Relaxed structures from a DFT study of one W atom on free-standing pristine monolayer 1H-MoS2

They can include metastable forms and reference structures, such as a clean host or a free molecule. Learned potentials proposed many of the starting structures, and made any amorphous part.

A slab (Mo27S54W, net moment 2 μB), relaxed in r2SCAN+rVV10:
82
Lattice="14.2758 8.2421 0 -14.2758 8.2421 0 0 0 17" pbc="T T F"
S 3.183 3.67 6.349
S 1.59 6.425 6.35
S 4.767 6.42 6.342
S -9.502 9.155 6.349
S -6.331 9.15 6.346
S 3.172 9.175 6.346
S -7.919 11.909 6.342
S -3.165 3.629 6.437
S -6.329 3.669 6.377
S -0.004 3.691 6.395
S -7.927 6.41 6.36
S -4.747 6.395 6.376
S -1.591 6.397 6.38
S 7.949 6.422 6.361
S 11.126 6.434 6.417
S -12.667 9.141 6.394
S -3.162 9.156 6.359
S 0.001 9.162 6.36
S 6.351 9.166 6.352
S 9.547 9.166 6.416
S -4.748 11.909 6.352
S -1.573 11.918 6.378
S 1.577 11.924 6.376
S 4.761 11.916 6.359
S -0.027 14.678 6.439
S 3.159 14.656 6.38
S -1.559 0.933 6.538
Mo 0.092 1.884 7.935
Mo -7.928 4.583 7.92
Mo 1.621 4.609 7.916
Mo 4.772 4.588 7.901
Mo 7.934 4.579 7.906
Mo -9.508 7.329 7.919
Mo -6.339 7.327 7.915
Mo -3.17 7.334 7.927
Mo 0.006 7.333 7.919
Mo 3.181 7.342 7.9
Mo 6.346 7.33 7.906
Mo -11.06 10.09 7.916
Mo -7.912 10.074 7.9
Mo -4.754 10.072 7.907
Mo -1.582 10.075 7.921
Mo 1.589 10.079 7.915
Mo 4.758 10.079 7.906
Mo 7.914 10.077 7.929
Mo -3.178 12.806 7.93
Mo 3.18 12.82 7.927
Mo -4.76 4.58 7.957
Mo -1.599 4.592 7.963
Mo 9.505 7.32 7.955
Mo 11.076 10.07 8.037
Mo 0 12.821 7.958
Mo -1.605 15.55 8.039
Mo 1.592 15.552 7.964
S -3.183 3.692 9.546
S 3.206 3.683 9.467
S -11.072 6.396 9.491
S -7.924 6.415 9.474
S -4.762 6.429 9.488
S -1.584 6.445 9.491
S 1.61 6.441 9.468
S 4.763 6.418 9.457
S 7.906 6.397 9.479
S 9.428 9.149 9.521
S -9.478 9.165 9.468
S -6.336 9.161 9.464
S -3.173 9.168 9.475
S 0.007 9.162 9.474
S 3.178 9.164 9.464
S 6.324 9.154 9.47
S -7.923 11.906 9.457
S -4.773 11.891 9.47
S -1.592 11.89 9.492
S 1.6 11.894 9.488
S 4.766 11.9 9.474
S 7.914 11.909 9.492
S -3.226 14.582 9.521
S 0.019 14.631 9.546
S 0.035 3.756 9.555
S -12.589 9.142 9.555
S 12.287 8.929 9.939
W -0.176 1.727 10.658

A slab (Mo27S54W, net moment 2 μB), relaxed in r2SCAN+rVV10:
82
Lattice="14.2758 8.2421 0 -14.2758 8.2421 0 0 0 17" pbc="T T F"
S 0.007 3.748 5.842
S -11.026 6.375 5.841
S 1.544 0.892 5.875
S -3.199 3.646 5.927
S -7.921 6.406 5.936
S -4.773 6.41 5.947
S -1.607 6.438 5.924
S 1.587 6.422 5.936
S 3.165 9.146 5.947
S 12.618 9.125 5.889
S -0.022 9.163 5.945
S 1.558 11.891 5.926
S 4.771 11.874 5.925
S 7.924 11.884 5.946
S -0.066 14.608 5.888
S 3.152 3.606 5.967
S 6.319 3.649 5.983
S 4.746 6.378 5.972
S 7.916 6.394 5.983
S 11.078 6.397 5.97
S 6.34 9.13 5.964
S -9.578 9.17 5.967
S -6.379 9.164 5.972
S -3.199 9.169 5.963
S 9.507 9.152 5.968
S -4.781 11.901 5.983
S -1.597 11.899 5.968
Mo -0.076 1.881 7.348
Mo 1.59 15.478 7.345
Mo -1.601 4.588 7.45
Mo 3.173 12.804 7.45
Mo -3.163 1.835 7.502
Mo 3.049 1.76 7.524
Mo 4.723 4.544 7.53
Mo -4.77 4.571 7.497
Mo 1.575 4.578 7.476
Mo 7.908 4.566 7.542
Mo -9.524 7.318 7.476
Mo -6.358 7.319 7.509
Mo -3.186 7.326 7.503
Mo -0.012 7.328 7.491
Mo 3.159 7.319 7.509
Mo 6.327 7.308 7.531
Mo 9.508 7.322 7.532
Mo 12.686 7.325 7.496
Mo -7.979 10.061 7.53
Mo -4.784 10.068 7.531
Mo -1.6 10.07 7.519
Mo 1.573 10.068 7.497
Mo 4.751 10.062 7.503
Mo 7.921 10.064 7.519
Mo -3.181 12.817 7.532
Mo 0.007 12.827 7.501
Mo 6.339 12.81 7.491
S -3.165 3.676 9.038
S -0.012 3.651 8.983
S -7.95 6.401 9.048
S -1.593 6.395 9.039
S 1.568 6.399 9.048
S 1.601 11.905 9.037
S 4.741 11.908 9.039
S 3.155 14.65 8.982
S -1.499 0.894 9.112
S 3.095 3.598 9.065
S 6.306 3.641 9.094
S -4.768 6.401 9.059
S 4.725 6.387 9.08
S 7.916 6.405 9.092
S 11.106 6.413 9.073
S -9.613 9.124 9.065
S -6.382 9.141 9.08
S -3.187 9.146 9.074
S -0.006 9.148 9.06
S 3.159 9.155 9.059
S 6.327 9.151 9.074
S 9.524 9.167 9.071
S -4.771 11.896 9.092
S -1.575 11.907 9.071
S 7.919 11.906 9.061
S 0.024 14.737 9.11
W -13.36 8.769 9.333
S 1.87 1.088 11.159

A slab (Mo27S54W, net moment 4 μB), relaxed in r2SCAN+rVV10:
82
Lattice="14.2758 8.2421 0 -14.2758 8.2421 0 0 0 17" pbc="T T F"
S -6.327 3.655 6.203
S -3.152 3.651 6.222
S 3.19 3.651 6.224
S -7.92 6.404 6.204
S -4.742 6.398 6.203
S -1.569 6.39 6.213
S 1.606 6.39 6.213
S 4.778 6.398 6.203
S 7.956 6.403 6.202
S -6.329 9.147 6.199
S -3.154 9.145 6.198
S 0.019 9.139 6.203
S 3.19 9.145 6.199
S 6.364 9.148 6.198
S -9.506 9.153 6.216
S 9.543 9.153 6.212
S -7.913 11.895 6.204
S -4.739 11.895 6.198
S -1.565 11.893 6.203
S 1.603 11.894 6.204
S 4.775 11.896 6.199
S -3.144 14.644 6.213
S 0.019 14.643 6.224
S 3.182 14.645 6.216
S -1.553 0.913 6.269
S 0.019 3.635 6.27
S -12.685 9.155 6.271
Mo -3.172 1.83 7.786
Mo 0.019 1.82 7.822
Mo -7.916 4.569 7.757
Mo -4.749 4.573 7.766
Mo -1.586 4.579 7.787
Mo 1.623 4.578 7.788
Mo 4.786 4.573 7.767
Mo -9.5 7.316 7.77
Mo -6.329 7.317 7.758
Mo -3.158 7.319 7.76
Mo 0.018 7.313 7.767
Mo 3.195 7.32 7.761
Mo 6.365 7.317 7.756
Mo 9.536 7.316 7.765
Mo -11.067 10.073 7.789
Mo -7.906 10.064 7.762
Mo -4.74 10.062 7.754
Mo -1.569 10.059 7.757
Mo 1.605 10.06 7.757
Mo 4.777 10.063 7.754
Mo 7.943 10.064 7.759
Mo -6.324 12.81 7.756
Mo -3.155 12.804 7.76
Mo 0.018 12.8 7.767
Mo 3.192 12.804 7.762
Mo -1.568 15.536 7.787
Mo 1.604 15.537 7.79
S -3.178 3.665 9.34
S 3.215 3.667 9.342
S -7.91 6.398 9.317
S -4.748 6.407 9.318
S -1.578 6.423 9.329
S 1.614 6.424 9.329
S 4.785 6.408 9.318
S 7.947 6.398 9.314
S -9.473 9.143 9.331
S -6.32 9.147 9.315
S 0.018 9.149 9.316
S 6.358 9.147 9.313
S 9.51 9.143 9.328
S -3.157 9.151 9.314
S 3.194 9.151 9.314
S -7.902 11.897 9.318
S -4.742 11.889 9.313
S -1.571 11.883 9.318
S 1.607 11.883 9.319
S 4.779 11.889 9.315
S 7.939 11.896 9.317
S -3.171 14.621 9.328
S 0.017 14.614 9.342
S 3.206 14.621 9.332
S 0.017 3.744 9.436
S -12.593 9.101 9.438
S 12.629 9.102 9.437
W 0.017 1.822 10.802

A slab (Mo27S54W, net moment 2 μB), relaxed in r2SCAN+rVV10:
82
Lattice="14.2758 8.2421 0 -14.2758 8.2421 0 0 0 17" pbc="T T F"
S -1.587 1.275 6.734
S 10.792 6.231 6.735
S 0.309 14.473 6.734
S 6.32 3.649 6.935
S -6.342 3.665 6.938
S -3.197 3.729 6.943
S 0.023 3.729 6.943
S 3.168 3.665 6.938
S -11.035 6.398 6.943
S -7.913 6.401 6.937
S -4.761 6.431 6.937
S -1.587 6.439 6.934
S 1.586 6.431 6.937
S 4.739 6.401 6.937
S 7.861 6.398 6.944
S -6.363 9.147 6.937
S 3.189 9.146 6.937
S -9.519 9.154 6.938
S -3.177 9.16 6.938
S 0.002 9.16 6.938
S 6.344 9.154 6.938
S -4.805 11.852 6.944
S 1.631 11.852 6.943
S 4.782 11.891 6.934
S 1.588 0.917 6.966
S 9.513 9.159 6.966
S -1.587 11.902 6.966
Mo 12.689 7.327 7.366
Mo 3.176 1.834 8.496
Mo -3.178 1.902 8.493
Mo 0.003 1.902 8.493
Mo -7.92 4.572 8.497
Mo -4.771 4.612 8.498
Mo -1.587 4.625 8.496
Mo 1.596 4.612 8.498
Mo 4.746 4.572 8.498
Mo 7.89 4.556 8.497
Mo -12.627 7.295 8.494
Mo -9.484 7.319 8.498
Mo -6.346 7.326 8.498
Mo -3.173 7.34 8.497
Mo -0.001 7.34 8.497
Mo 3.171 7.326 8.498
Mo 6.309 7.319 8.498
Mo 9.453 7.295 8.494
Mo -4.783 10.047 8.498
Mo 1.608 10.047 8.498
Mo -7.944 10.067 8.498
Mo -1.587 10.068 8.496
Mo 4.769 10.067 8.497
Mo 7.926 10.076 8.496
Mo -3.232 12.782 8.494
Mo 0.058 12.782 8.494
Mo 3.212 12.798 8.497
W 12.689 7.326 9.603
S 1.589 0.918 10.024
S -3.195 3.727 10.049
S 0.02 3.727 10.049
S -11.039 6.397 10.049
S 7.864 6.398 10.049
S 9.512 9.161 10.024
S -4.804 11.855 10.049
S -1.587 11.9 10.024
S 1.629 11.855 10.049
S 6.32 3.65 10.06
S -6.342 3.664 10.056
S 3.168 3.664 10.057
S -7.914 6.401 10.059
S -4.76 6.431 10.059
S -1.587 6.438 10.06
S 1.586 6.431 10.059
S 4.739 6.4 10.059
S -6.364 9.147 10.059
S 3.189 9.147 10.059
S -9.519 9.154 10.057
S -3.176 9.16 10.057
S 0.002 9.16 10.056
S 6.345 9.154 10.057
S 4.781 11.892 10.06
S -1.587 1.258 10.266
S 10.806 6.24 10.266
S 0.295 14.481 10.266

A slab (Mo27S54W, net moment 2 μB), relaxed in r2SCAN+rVV10:
82
Lattice="14.2758 8.2421 0 -14.2758 8.2421 0 0 0 17" pbc="T T F"
S -3.243 14.591 5.842
S 3.241 14.591 5.842
S -1.594 0.982 5.889
S 1.591 0.982 5.889
S -6.331 3.667 5.946
S 6.329 3.667 5.946
S -7.898 6.402 5.925
S 7.896 6.402 5.925
S -9.52 9.177 5.927
S -6.339 9.157 5.947
S 6.337 9.157 5.947
S 9.518 9.177 5.927
S -4.769 11.886 5.936
S 4.767 11.886 5.936
S -0.001 14.688 5.875
S -3.173 3.663 5.969
S -0.001 3.679 5.97
S 3.171 3.663 5.968
S -4.737 6.415 5.964
S -1.58 6.419 5.983
S 1.578 6.419 5.983
S 4.735 6.415 5.964
S -3.152 9.172 5.972
S -0.001 9.175 5.983
S 3.149 9.172 5.972
S -1.547 11.939 5.968
S 1.545 11.939 5.967
Mo -12.61 7.355 7.346
Mo 12.608 7.355 7.347
Mo -9.503 7.322 7.45
Mo 9.501 7.322 7.45
Mo -0.001 1.823 7.496
Mo -7.925 4.576 7.491
Mo -4.756 4.58 7.52
Mo -1.587 4.576 7.532
Mo 1.585 4.576 7.532
Mo 4.754 4.58 7.519
Mo 7.923 4.576 7.491
Mo -6.339 7.326 7.503
Mo -3.166 7.338 7.532
Mo -0.001 7.34 7.543
Mo 3.164 7.338 7.531
Mo 6.337 7.326 7.503
Mo -11.106 10.052 7.501
Mo -7.934 10.074 7.497
Mo -4.76 10.076 7.509
Mo -1.574 10.109 7.53
Mo 1.572 10.109 7.53
Mo 4.758 10.076 7.509
Mo 7.931 10.075 7.498
Mo 11.104 10.051 7.502
Mo -3.178 12.819 7.476
Mo 3.176 12.818 7.476
Mo -0.001 12.951 7.524
S -11.11 6.414 8.982
S -7.943 6.412 9.04
S 7.941 6.412 9.04
S 11.107 6.415 8.983
S -9.511 9.132 9.038
S 9.508 9.132 9.038
S -4.759 11.914 9.048
S 4.756 11.914 9.048
S -3.178 3.64 9.072
S -0.001 3.647 9.074
S 3.175 3.64 9.071
S -4.763 6.416 9.075
S -1.59 6.413 9.092
S 1.587 6.413 9.092
S 4.76 6.416 9.075
S -12.752 9.081 9.111
S 12.75 9.081 9.112
S -6.35 9.158 9.059
S -3.17 9.186 9.08
S -0.001 9.19 9.094
S 3.168 9.186 9.08
S 6.348 9.158 9.059
S -7.926 11.902 9.061
S 7.924 11.902 9.061
S -1.569 11.992 9.065
S 1.567 11.992 9.065
W -0.001 15.414 9.333
S -0.005 14.307 11.158

A slab (Mo27S54W), relaxed in r2SCAN+rVV10:
82
Lattice="14.2758 8.2421 0 -14.2758 8.2421 0 0 0 17" pbc="T T F"
S -10.683 6.208 6.642
S 0.307 14.617 6.842
S 1.57 0.988 6.891
S 3.162 3.695 6.908
S 6.313 3.666 6.931
S -0.019 3.87 6.853
S -7.735 6.344 6.864
S -4.678 6.394 6.929
S 4.711 6.422 6.942
S -1.584 6.476 6.943
S 1.581 6.489 6.931
S -6.321 9.14 6.909
S -9.456 9.158 6.866
S -3.168 9.193 6.94
S -0.007 9.216 6.946
S 3.176 9.183 6.939
S 4.872 11.807 6.902
S 1.595 11.916 6.932
S 8.003 11.853 6.949
S -3.153 3.633 6.984
S 10.859 6.332 7.008
S 7.816 6.381 6.984
S 6.361 9.121 6.965
S 9.491 9.111 7.033
S 12.666 9.098 7.045
S -4.827 11.879 6.976
S -1.634 11.976 6.99
Mo -12.056 7.157 8.211
Mo -9.309 7.267 8.386
Mo -11.064 10.081 8.421
Mo 3.305 12.776 8.412
Mo -0.001 2.243 8.501
Mo -7.85 4.546 8.469
Mo 7.847 4.546 8.532
Mo -4.719 4.581 8.513
Mo 4.717 4.581 8.489
Mo -1.583 4.662 8.518
Mo 1.581 4.661 8.485
Mo -6.263 7.303 8.468
Mo 6.261 7.303 8.534
Mo -3.153 7.365 8.501
Mo -0.001 7.386 8.501
Mo 3.15 7.365 8.501
Mo -4.789 10.045 8.499
Mo 4.787 10.045 8.502
Mo -7.925 10.054 8.457
Mo -1.602 10.114 8.507
Mo 1.6 10.115 8.494
Mo 7.923 10.054 8.545
Mo -0.001 12.851 8.501
W -0.001 16.284 8.501
Mo 9.308 7.268 8.615
Mo 11.061 10.081 8.58
Mo -3.308 12.775 8.589
Mo 12.055 7.155 8.788
S 3.151 3.633 10.018
S -10.862 6.333 9.992
S -7.819 6.38 10.018
S -12.667 9.096 9.957
S -9.493 9.11 9.968
S -6.363 9.121 10.036
S 4.824 11.88 10.025
S 1.631 11.977 10.011
S -1.573 0.986 10.111
S -6.315 3.666 10.07
S -3.164 3.695 10.094
S 0.017 3.87 10.15
S 7.733 6.345 10.137
S -4.713 6.422 10.059
S 4.676 6.395 10.073
S -1.583 6.49 10.071
S 1.582 6.476 10.059
S 6.318 9.14 10.092
S -3.178 9.183 10.062
S 0.005 9.217 10.056
S 3.166 9.193 10.061
S 9.454 9.158 10.136
S -4.874 11.807 10.099
S -8.005 11.853 10.053
S -1.598 11.916 10.069
S -0.311 14.616 10.159
S 10.682 6.209 10.358

A slab (Mo27S54W), relaxed in r2SCAN+rVV10:
82
Lattice="14.2758 8.2421 0 -14.2758 8.2421 0 0 0 17" pbc="T T F"
S 1.772 1.563 6.614
S -0.469 14.168 6.613
S -1.401 0.808 6.829
S -6.361 3.672 7.009
S -3.148 3.666 6.962
S 0.024 3.869 6.951
S -4.766 6.408 7.038
S 7.888 6.385 7.049
S -1.586 6.46 7.049
W -13.493 7.79 7.048
S 9.527 9.134 6.962
S 6.343 9.164 7.038
S -3.339 14.528 6.951
S 6.347 3.667 7.092
S 3.271 3.815 7.078
S -7.976 6.429 7.082
S 1.615 6.489 7.065
S 4.771 6.453 7.084
S -6.356 9.143 7.079
S -3.204 9.124 7.084
S -9.49 9.167 7.08
S -0.003 9.153 7.091
S 3.179 9.173 7.079
S -1.669 11.743 7.077
S -4.813 11.841 7.065
S 1.592 11.876 7.079
S 4.72 11.934 7.081
S -11.356 6.556 7.265
Mo 0.137 2.004 8.381
Mo -1.667 15.362 8.38
Mo -3.099 1.789 8.452
Mo 3.229 1.936 8.578
Mo -7.931 4.578 8.605
Mo -4.743 4.55 8.55
Mo -1.58 4.597 8.552
Mo 1.607 4.662 8.599
Mo -6.344 7.303 8.617
Mo -3.189 7.301 8.62
Mo 0.007 7.334 8.635
Mo 9.504 7.311 8.551
Mo 3.191 7.362 8.647
Mo 6.357 7.353 8.62
Mo -4.781 10.039 8.647
Mo -7.923 10.074 8.646
Mo 1.589 10.065 8.645
Mo 4.779 10.084 8.617
Mo 7.963 10.074 8.55
Mo -0.062 12.719 8.577
Mo -6.348 12.81 8.635
Mo -3.234 12.761 8.598
Mo 4.801 4.644 8.66
Mo -9.523 7.357 8.675
Mo -1.622 10.003 8.66
Mo 3.143 12.81 8.675
Mo -12.644 7.3 9.159
S -1.456 0.84 9.881
S -6.31 3.642 10.121
S -3.137 3.571 10.059
S 0.001 3.681 10.098
S 9.614 9.172 10.059
S -3.188 14.641 10.098
S 1.589 1.139 10.176
S 3.194 3.73 10.173
S -4.758 6.342 10.154
S -7.904 6.395 10.181
S -1.595 6.377 10.16
S 1.597 6.439 10.197
S 7.955 6.434 10.16
S 4.79 6.468 10.212
S -6.355 9.118 10.198
S -3.207 9.101 10.212
S 0.003 9.138 10.21
S -9.525 9.201 10.192
S 3.201 9.186 10.198
S 6.404 9.191 10.153
S -7.912 11.912 10.211
S -4.778 11.881 10.197
S -1.634 11.852 10.173
S 1.544 11.889 10.191
S 4.785 11.889 10.181
S -0.193 14.538 10.175
S -10.894 6.289 10.387

A slab (Mo27S54W, net moment 2 μB), relaxed in r2SCAN+rVV10:
82
Lattice="14.2758 8.2421 0 -14.2758 8.2421 0 0 0 17" pbc="T T F"
S 1.585 1.26 6.732
S -0.294 14.482 6.733
S 3.467 14.48 6.734
S -6.322 3.649 6.94
S -3.17 3.664 6.943
S 6.34 3.664 6.943
S -4.742 6.401 6.941
S -1.588 6.432 6.94
S 1.585 6.438 6.939
S 4.758 6.431 6.941
S 7.912 6.4 6.941
S -3.191 9.148 6.941
S 6.362 9.147 6.941
S -6.347 9.154 6.943
S -0.004 9.161 6.943
S 3.174 9.161 6.943
S 9.517 9.154 6.943
S -4.783 11.892 6.939
S -1.591 0.918 6.975
S -0.022 3.727 6.95
S 3.193 3.727 6.95
S -7.867 6.397 6.951
S 11.038 6.397 6.95
S -9.515 9.159 6.976
S -1.631 11.856 6.951
S 1.586 11.9 6.976
S 4.802 11.855 6.952
W -12.688 7.329 7.398
Mo -3.178 1.834 8.503
Mo -0.005 1.902 8.505
Mo 3.174 1.902 8.506
Mo -7.891 4.555 8.504
Mo -4.748 4.572 8.502
Mo -1.599 4.612 8.501
Mo 1.585 4.627 8.503
Mo 4.769 4.612 8.502
Mo 7.918 4.572 8.502
Mo -9.457 7.293 8.507
Mo -6.312 7.32 8.502
Mo -3.173 7.327 8.501
Mo -0.001 7.34 8.502
Mo 3.171 7.34 8.502
Mo 6.344 7.326 8.502
Mo 9.483 7.319 8.502
Mo 12.627 7.295 8.505
Mo -1.61 10.048 8.502
Mo 4.781 10.047 8.502
Mo -7.928 10.076 8.503
Mo -4.772 10.067 8.502
Mo 1.585 10.069 8.503
Mo 7.942 10.067 8.502
Mo -3.213 12.798 8.503
Mo -0.058 12.783 8.506
Mo 3.23 12.782 8.507
Mo -12.688 7.328 9.635
S -1.589 0.918 10.033
S -9.517 9.159 10.033
S 1.585 11.902 10.034
S -6.321 3.649 10.066
S -3.169 3.665 10.061
S -0.024 3.73 10.055
S 3.194 3.73 10.056
S 6.34 3.664 10.062
S -7.863 6.398 10.057
S -4.741 6.401 10.063
S -1.588 6.432 10.062
S 1.585 6.439 10.065
S 4.759 6.431 10.063
S 7.912 6.401 10.063
S 11.035 6.398 10.056
S -3.191 9.147 10.063
S 6.362 9.146 10.063
S -6.347 9.154 10.062
S -0.005 9.161 10.062
S 3.175 9.16 10.062
S 9.517 9.154 10.062
S -4.784 11.891 10.065
S -1.632 11.853 10.056
S 4.803 11.852 10.057
S 1.584 1.276 10.267
S -10.794 6.23 10.268
S -0.31 14.474 10.266

A slab (Mo27S54W, net moment 2 μB), relaxed in r2SCAN+rVV10:
82
Lattice="14.2758 8.2421 0 -14.2758 8.2421 0 0 0 17" pbc="T T F"
S -1.581 1.263 6.733
S 10.813 6.244 6.733
S 0.303 14.486 6.734
S -6.335 3.669 6.946
S 3.175 3.669 6.946
S 6.327 3.654 6.942
S -7.906 6.405 6.944
S -4.753 6.436 6.943
S -1.58 6.443 6.942
S 1.593 6.436 6.944
S 4.747 6.406 6.943
S -9.512 9.159 6.946
S -6.356 9.152 6.943
S -3.169 9.165 6.945
S 0.009 9.165 6.945
S 3.196 9.152 6.943
S 6.352 9.159 6.946
S 4.789 11.897 6.942
S 1.597 0.923 6.977
S -3.188 3.732 6.953
S 0.028 3.732 6.952
S -11.031 6.402 6.953
S 7.871 6.402 6.952
S 9.519 9.165 6.976
S -4.797 11.859 6.952
S -1.58 11.905 6.976
S 1.637 11.86 6.953
W 12.696 7.331 7.397
Mo 3.183 1.839 8.505
Mo -3.171 1.907 8.507
Mo 0.01 1.906 8.507
Mo -7.913 4.577 8.505
Mo -4.764 4.617 8.504
Mo -1.58 4.63 8.505
Mo 1.604 4.617 8.504
Mo 4.753 4.577 8.505
Mo 7.897 4.561 8.505
Mo -12.621 7.299 8.507
Mo -9.477 7.324 8.505
Mo -6.338 7.331 8.504
Mo -3.166 7.344 8.505
Mo 0.006 7.345 8.505
Mo 3.179 7.331 8.504
Mo 6.317 7.324 8.504
Mo 9.461 7.3 8.507
Mo -7.936 10.072 8.505
Mo -4.775 10.052 8.504
Mo -1.58 10.074 8.505
Mo 1.616 10.052 8.504
Mo 4.776 10.072 8.505
Mo 7.933 10.081 8.505
Mo -3.225 12.788 8.507
Mo 0.065 12.787 8.507
Mo 3.219 12.803 8.505
Mo 12.696 7.331 9.633
S 1.594 0.922 10.034
S 9.521 9.164 10.034
S -1.58 11.908 10.034
S -6.334 3.669 10.064
S -3.189 3.733 10.058
S 0.03 3.733 10.058
S 3.175 3.669 10.064
S 6.327 3.654 10.067
S -11.029 6.403 10.059
S -7.906 6.406 10.066
S -4.753 6.436 10.066
S -1.58 6.443 10.068
S 1.593 6.436 10.066
S 4.747 6.406 10.065
S 7.869 6.403 10.058
S -9.512 9.159 10.064
S -6.356 9.152 10.066
S -3.169 9.165 10.064
S 0.009 9.166 10.064
S 3.196 9.152 10.066
S 6.352 9.159 10.064
S -4.797 11.858 10.058
S 1.638 11.857 10.058
S 4.789 11.896 10.068
S -1.58 1.279 10.267
S 10.8 6.237 10.266
S 0.317 14.478 10.267
